Relaxed structures: F-43m ZnSe(110) on R-3m CdCN2(11-20)

4 cells of ZnSe(110) on 3 of CdCN2(11-20), with [1-11] along [4-40-1]; the film is strained by +2.0% and −2.9% in the plane and +0.4% along its normal. The learned potential PET-MAD placed the film on the substrate, for up to three pairs of terminations. DFT then relaxed up to 6 Å on each side of the interface, with the rest of the substrate held and the rest of the film rigid, and the same atoms of each slab alone.

The interface (33 C, 33 Cd, 66 N, 40 Se and 40 Zn atoms), relaxed in r2SCAN+rVV10:
212
Lattice="-7.6398 5.6427 0 -8.178 -5.6427 0 0 0 51.2" pbc="T T F"
N -7.736 -3.518 6.706
C -6.721 -2.825 6.695
N -10.979 -2.129 6.705
N -5.707 -2.129 6.705
N -10.103 2.125 6.706
N -4.831 2.125 6.706
C -9.088 2.818 6.695
C -3.815 2.818 6.695
N -8.074 3.514 6.705
Cd -15.811 -0.002 6.906
Cd -10.538 -0.002 6.906
Cd -5.266 -0.002 6.906
Cd -9.358 -2.82 8.325
Cd -4.085 -2.82 8.325
Cd -6.453 2.823 8.325
N -14.257 -0.567 8.527
N -8.985 -0.567 8.527
N -3.712 -0.567 8.527
C -13.174 0.001 8.51
C -7.901 0.001 8.51
C -2.629 0.001 8.51
N -12.092 0.571 8.52
N -6.819 0.571 8.52
N -1.547 0.571 8.52
N -7.852 -3.313 10.197
C -6.726 -2.821 10.202
N -10.873 -2.328 10.197
N -5.6 -2.328 10.197
N -10.219 2.33 10.197
N -4.946 2.33 10.197
C -9.093 2.821 10.202
C -3.82 2.821 10.202
N -7.967 3.315 10.197
Cd -8.176 -5.642 10.253
Cd -10.543 0 10.253
Cd -5.27 0 10.253
Cd -9.362 -2.821 11.968
Cd -4.089 -2.821 11.968
N -14.316 -0.476 11.968
N -9.043 -0.476 11.968
N -3.77 -0.476 11.968
C -13.182 0 11.968
C -7.909 0 11.968
C -2.636 0 11.968
N -12.047 0.476 11.968
N -6.775 0.476 11.968
N -1.502 0.476 11.968
Cd -6.456 2.821 11.968
N -7.859 -3.297 13.735
C -6.725 -2.821 13.735
N -10.864 -2.346 13.735
N -5.591 -2.345 13.735
Cd -10.545 0 13.735
Cd -5.273 0 13.735
Cd 0 0 13.735
N -10.227 2.346 13.735
N -4.954 2.346 13.735
C -9.092 2.821 13.735
C -3.82 2.821 13.735
N -7.958 3.297 13.735
Cd -9.362 -2.821 15.501
Cd -4.089 -2.821 15.501
N -14.316 -0.476 15.501
N -9.043 -0.476 15.501
N -3.77 -0.476 15.501
C -13.182 0 15.501
C -7.909 0 15.501
C -2.636 0 15.501
N -12.047 0.476 15.501
N -6.775 0.476 15.501
N -1.502 0.476 15.501
Cd -6.456 2.821 15.501
N -7.859 -3.297 17.267
C -6.725 -2.821 17.267
N -10.864 -2.346 17.267
N -5.591 -2.346 17.267
Cd -10.545 0 17.267
Cd -5.273 0 17.267
Cd 0 0 17.267
N -10.227 2.346 17.267
N -4.954 2.346 17.267
C -9.092 2.821 17.267
C -3.82 2.821 17.267
N -7.958 3.297 17.267
Cd -9.362 -2.821 19.034
Cd -4.089 -2.821 19.034
N -14.316 -0.476 19.034
N -9.043 -0.476 19.034
N -3.77 -0.476 19.034
C -13.182 0 19.034
C -7.909 0 19.034
C -2.636 0 19.034
N -12.047 0.476 19.034
N -6.775 0.476 19.034
N -1.502 0.476 19.034
Cd -6.456 2.821 19.034
N -7.982 3.3 20.645
N -7.891 -3.293 20.754
C -6.752 -2.841 20.79
N -5.605 -2.394 20.837
N -10.892 -2.289 20.819
Cd -5.303 -0.073 20.768
Cd -10.552 0.066 20.804
N -4.924 2.283 20.808
C -9.112 2.844 20.759
C -3.818 2.821 20.818
Cd -7.645 5.635 20.763
N -10.253 2.393 20.887
N -1.617 0.462 22.409
N -14.243 -0.508 22.482
C -2.736 -0.016 22.507
Cd -6.369 2.786 22.476
Cd -9.466 -2.8 22.57
N -3.874 -0.479 22.604
C -13.136 0.012 22.559
C -7.977 -0.014 22.617
N -6.826 0.409 22.561
N -12.018 0.519 22.625
Cd -4.151 -2.792 22.716
N -9.131 -0.435 22.663
N -8.157 3.313 23.594
N -7.843 -3.498 23.925
Cd -0.083 -0.027 24.076
C -9.143 2.831 24.064
C -6.786 -2.966 24.159
Cd -5.398 0.056 24.281
Cd -10.521 0.217 24.401
N -10.848 -2.824 24.504
N -5.715 -2.416 24.461
N -5.104 2.433 24.544
C -3.869 2.615 24.492
N -10.204 2.442 24.615
Se -8.157 -0.63 26.163
Zn -5.77 3.467 26.23
Zn -10.169 -2.071 26.344
Se -12.118 -0.509 26.383
Zn -10.038 3.413 26.396
Zn -6.041 -1.956 26.458
Se -4.077 -0.52 26.484
Se -7.869 4.725 26.474
Zn -8.022 0.647 28.221
Zn -8.269 -4.954 28.301
Se -10.194 -3.478 28.322
Se -6.306 -3.479 28.317
Se -6.028 2.132 28.297
Zn -11.98 0.745 28.433
Se -9.972 2.1 28.405
Zn -4.035 0.81 28.481
Zn -10.089 -2.082 30.334
Zn -6.189 -2.094 30.335
Se -8.117 -0.643 30.318
Zn -5.924 3.522 30.311
Se -7.85 4.986 30.343
Se -12.093 -0.706 30.368
Se -4.168 -0.689 30.377
Zn -9.831 3.559 30.352
Zn -8.28 -4.915 32.34
Se -10.234 -3.488 32.34
Se -6.28 -3.488 32.34
Zn -11.965 0.728 32.34
Zn -8.011 0.728 32.34
Zn -4.056 0.728 32.34
Se -9.965 2.154 32.34
Se -6.011 2.154 32.34
Zn -10.123 -2.093 34.343
Zn -6.168 -2.093 34.343
Se -12.077 -0.667 34.343
Se -8.122 -0.667 34.343
Se -4.168 -0.667 34.343
Zn -9.853 3.549 34.343
Zn -5.899 3.549 34.343
Se -7.853 4.976 34.343
Zn -8.28 -4.915 36.346
Se -10.234 -3.488 36.346
Se -6.28 -3.488 36.346
Zn -11.965 0.728 36.346
Zn -8.011 0.728 36.346
Zn -4.056 0.728 36.346
Se -9.965 2.154 36.346
Se -6.011 2.154 36.346
Zn -10.123 -2.093 38.35
Zn -6.168 -2.093 38.35
Se -12.077 -0.667 38.35
Se -8.122 -0.667 38.35
Se -4.168 -0.667 38.35
Zn -9.853 3.549 38.35
Zn -5.899 3.549 38.35
Se -7.853 4.976 38.35
Zn -8.273 -4.904 40.324
Zn -11.959 0.739 40.324
Zn -8.004 0.739 40.324
Zn -4.05 0.739 40.324
Se -10.23 -3.472 40.369
Se -6.276 -3.472 40.369
Se -9.961 2.171 40.369
Se -6.007 2.171 40.369
Se -12.081 -0.672 42.326
Se -8.127 -0.672 42.326
Se -4.172 -0.672 42.326
Se -7.858 4.971 42.326
Zn -10.13 -2.107 42.434
Zn -6.175 -2.107 42.434
Zn -9.861 3.535 42.434
Zn -5.906 3.535 42.434
Zn -8.245 -4.501 43.868
Zn -11.931 1.142 43.868
Zn -7.976 1.142 43.868
Zn -4.022 1.142 43.868
Se -10.22 -3.367 44.511
Se -6.265 -3.367 44.511
Se -9.951 2.276 44.511
Se -5.996 2.276 44.511

The strained slab of F-43m ZnSe(110) alone (40 Se and 40 Zn atoms), relaxed in r2SCAN+rVV10:
80
Lattice="-7.6398 5.6427 0 -8.178 -5.6427 0 0 0 32" pbc="T T F"
Se -12.062 -0.535 6.833
Se -8.108 -0.535 6.834
Se -4.153 -0.533 6.833
Se -7.838 5.11 6.834
Zn -10.087 -1.668 7.475
Zn -6.133 -1.667 7.476
Zn -9.819 3.977 7.477
Zn -5.864 3.976 7.477
Zn -8.286 -4.918 8.912
Zn -11.972 0.724 8.911
Zn -8.018 0.724 8.911
Zn -4.063 0.725 8.911
Se -10.238 -3.482 9.019
Se -6.283 -3.482 9.019
Se -9.969 2.159 9.02
Se -6.014 2.16 9.019
Zn -10.116 -2.072 11.021
Zn -6.161 -2.072 11.021
Se -12.072 -0.64 10.976
Se -8.118 -0.639 10.976
Se -4.163 -0.64 10.976
Zn -9.846 3.571 11.021
Zn -5.892 3.571 11.021
Se -7.849 5.003 10.976
Zn -8.28 -4.907 12.996
Se -10.234 -3.481 12.996
Se -6.279 -3.481 12.996
Zn -11.965 0.735 12.996
Zn -8.01 0.735 12.996
Zn -4.056 0.735 12.996
Se -9.965 2.162 12.996
Se -6.01 2.162 12.996
Zn -10.122 -2.086 14.999
Zn -6.168 -2.086 14.999
Se -12.077 -0.66 14.999
Se -8.122 -0.66 14.999
Se -4.168 -0.66 14.999
Zn -9.853 3.557 14.999
Zn -5.899 3.557 14.999
Se -7.853 4.983 14.999
Zn -8.28 -4.907 17.003
Se -10.234 -3.481 17.003
Se -6.279 -3.481 17.003
Zn -11.965 0.735 17.003
Zn -8.01 0.735 17.003
Zn -4.056 0.735 17.003
Se -9.965 2.162 17.003
Se -6.01 2.162 17.003
Zn -10.122 -2.086 19.006
Zn -6.168 -2.086 19.006
Se -12.077 -0.66 19.006
Se -8.122 -0.66 19.006
Se -4.168 -0.66 19.006
Zn -9.853 3.557 19.006
Zn -5.899 3.557 19.006
Se -7.853 4.983 19.006
Zn -8.273 -4.896 20.981
Se -10.23 -3.464 21.026
Se -6.275 -3.464 21.026
Zn -11.958 0.747 20.981
Zn -8.004 0.747 20.981
Zn -4.049 0.747 20.981
Se -9.961 2.178 21.026
Se -6.006 2.178 21.026
Se -12.081 -0.664 22.982
Se -8.126 -0.664 22.982
Se -4.172 -0.664 22.982
Se -7.857 4.978 22.982
Zn -10.13 -2.1 23.09
Zn -6.175 -2.1 23.09
Zn -9.86 3.543 23.09
Zn -5.906 3.543 23.09
Zn -8.245 -4.493 24.525
Zn -11.93 1.149 24.525
Zn -7.976 1.149 24.525
Zn -4.021 1.149 24.525
Se -10.22 -3.359 25.167
Se -6.265 -3.359 25.167
Se -9.95 2.284 25.167
Se -5.996 2.284 25.167
